Relaxed structures from a DFT study of the aqueous equilibrium [VO(O2)(OH)(H2O)2] + H2O2 ⇌ [VO(HO2)(O2)(H2O)2] + H2O; ligand, in any protonation state: peroxide

They can include metastable forms and fragments. Learned potentials proposed many of the starting structures.

A dissolved species (3 H, 6 O and 1 V atoms, singlet), relaxed in B3LYP-D4 in a continuum of water:
10
pbc="F F F"
V -0.237 -0.349 0.002
O 0.508 -1.728 -0.963
O -0.233 -2.164 0.178
O 0.353 0.759 1.388
O -0.576 -0.141 2.021
O 1.073 0.794 -1.098
O -1.614 0.149 -0.601
H 1.206 0.527 -2.025
H 0.893 1.751 -1.11
H -1.374 0.402 2.209

A dissolved species (5 H, 7 O and 1 V atoms, singlet), relaxed in B3LYP-D4 in a continuum of water:
13
pbc="F F F"
V 0.578 -0.018 0.373
O 1.052 1.54 1.223
O 1.623 1.427 -0.065
O -1.553 -0.358 -1.57
O -1.207 -0.347 -0.178
O 1.445 -1.251 0.882
O 0.983 -0.484 -1.623
O -0.526 -0.166 2.223
H -1.874 0.551 -1.725
H -1.255 0.474 2.297
H -0.937 -1.04 2.339
H 1.565 0.136 -2.093
H 0.107 -0.464 -2.083

A dissolved species (7 H, 8 O and 1 V atoms, singlet), relaxed in B3LYP-D4 in a continuum of water:
16
pbc="F F F"
V 0.645 -0.075 0.471
O -1.309 -0.193 0.544
O -1.98 0.969 1.071
O 2.215 -0.896 -0.121
O 2.215 0.486 -0.381
O 0.136 1.875 -0.053
O 0.207 -2.131 0.745
O 0.929 0.235 2.001
O 0.011 -0.574 -1.778
H -2.737 1.062 0.465
H -0.72 2.049 0.407
H 0.513 -2.713 0.028
H 0.672 -0.28 -2.425
H -0.755 -2.262 0.819
H -0.806 -0.113 -2.023
H 0.765 2.56 0.229

A dissolved species (5 H, 7 O and 1 V atoms, singlet), relaxed in B3LYP-D4 in a continuum of water:
13
pbc="F F F"
V -0.251 0.419 0.39
O -1.817 -0.19 -0.381
O -1.863 -0.123 1.035
O 0.491 0.291 2.044
O 1.483 0.353 1.029
O 0.534 0.408 -1.547
O -0.468 2.166 0.237
O 0.177 -1.825 0.271
H 0.272 -0.348 -2.101
H 1.503 0.465 -1.61
H -0.777 2.674 1.009
H -0.377 -2.274 -0.387
H 1.093 -2.016 0.013

A dissolved species (3 H, 6 O and 1 V atoms, singlet), relaxed in B3LYP-D4 in a continuum of water:
10
pbc="F F F"
V -0.31 -0.418 -0.341
O -2.073 -0.623 -0.818
O -1.867 0.175 0.342
O 0.052 -2.092 -1.004
O 0.854 -1.718 0.112
O 0.4 0.728 -1.436
O 0.47 0.501 1.339
H 0.886 1.516 -1.126
H 0.149 1.4 1.527
H 1.44 0.531 1.405

A dissolved species (3 H, 6 O and 1 V atoms, singlet), relaxed in B3LYP-D4 in a continuum of water:
10
pbc="F F F"
V 0.271 -0.524 0.228
O -1.34 0.068 0.853
O -1.515 1.117 -0.12
O 1.696 0.55 -0.289
O 1.306 1.212 0.939
O 0.774 -1.6 1.261
O -0.074 -1.327 -1.308
H 0.888 2.048 0.646
H -2.143 0.722 -0.758
H 0.138 -2.266 -1.453

A dissolved species with 12 outer waters (29 H, 19 O and 1 V atoms, singlet), relaxed in B3LYP-D4 in a continuum of water:
49
pbc="F F F"
V 1.69 -0.684 -0.049
O 1.51 -1.929 -1.419
O 2.691 -2.141 -0.639
O 2.631 -0.78 1.575
O 1.493 0.052 1.824
O -0.204 -0.1 -0.579
O 2.363 0.594 -0.732
O 0.301 -2.242 1.159
H 1.842 1.03 2.018
H -0.945 -0.782 -0.502
H -0.539 0.777 -0.237
H -0.507 -2.442 0.64
H 0.806 -3.083 1.226
O -3.601 -1.019 1.657
H -4.011 -0.167 1.444
H -2.789 -0.792 2.182
O 2.082 -4.348 0.904
H 2.713 -4.455 1.632
H 2.464 -3.637 0.337
O -0.745 -2.14 -4.253
H -0.929 -2.087 -5.203
H -0.496 -1.219 -3.985
O 2.842 4.241 0.762
H 2.293 3.974 -0.012
H 2.534 5.129 1
O -0.052 0.358 -3.349
H -0.096 0.238 -2.375
H -0.733 1.019 -3.547
O -2.859 -2.907 -2.712
H -3.655 -2.467 -3.047
H -2.13 -2.622 -3.322
O -1.267 -0.562 2.997
H -0.595 -1.028 2.462
H -1.019 0.388 2.966
O 1.282 3.109 -1.188
H 1.244 3.369 -2.121
H 1.689 2.214 -1.174
O 2.065 2.359 2.564
H 1.123 2.544 2.787
H 2.341 3.058 1.915
O -0.957 2.347 0.144
H -0.227 2.779 -0.368
H -1.786 2.644 -0.261
O -1.981 -1.977 -0.318
H -2.379 -2.31 -1.163
H -2.706 -1.678 0.284
O -0.666 2.214 2.851
H -0.856 2.362 1.892
H -1.269 2.799 3.334

A dissolved species with 12 outer waters (29 H, 19 O and 1 V atoms, singlet), relaxed in B3LYP-D4 in a continuum of water:
49
pbc="F F F"
V 1.225 -0.697 0.619
O 2.006 -1.381 -0.913
O 2.406 -2.099 0.264
O 0.966 -1.392 2.359
O -0.116 -0.476 2.142
O -0.019 0.42 -0.599
O 2.152 0.557 0.95
O -0.444 -2.251 0.12
H 0.059 0.374 2.75
H -1.021 0.281 -0.486
H 0.123 1.387 -0.411
H -1.351 -1.939 0.254
H -0.419 -2.581 -0.81
O 2.523 4.455 -0.724
H 1.706 3.941 -0.53
H 2.236 5.177 -1.304
O -2.901 -1.006 2.129
H -3.331 -0.497 2.833
H -1.942 -0.928 2.306
O -2.592 0.235 -0.339
H -2.828 -0.178 0.524
H -3.011 -0.326 -1.038
O -2.831 -3.823 -2.164
H -3.125 -4.39 -2.892
H -1.862 -3.697 -2.305
O 0.191 1.523 3.619
H -0.547 2.133 3.464
H 1.022 2.026 3.376
O -3.757 -1.256 -2.312
H -3.508 -0.916 -3.184
H -3.439 -2.195 -2.301
O 1.976 -4.437 -1.229
H 1.673 -5.213 -0.735
H 2.11 -3.74 -0.551
O 0.329 2.981 0.149
H 0.543 2.889 1.094
H -0.502 3.482 0.127
O 2.515 2.561 2.882
H 2.654 3.478 2.537
H 2.579 1.968 2.108
O -0.197 -3.22 -2.454
H 0.045 -2.34 -2.828
H 0.63 -3.669 -2.162
O 3.007 5.09 1.904
H 2.348 5.743 2.182
H 2.852 4.967 0.934
O 0.228 -0.6 -3.243
H 0.163 -0.17 -2.363
H -0.522 -0.252 -3.747
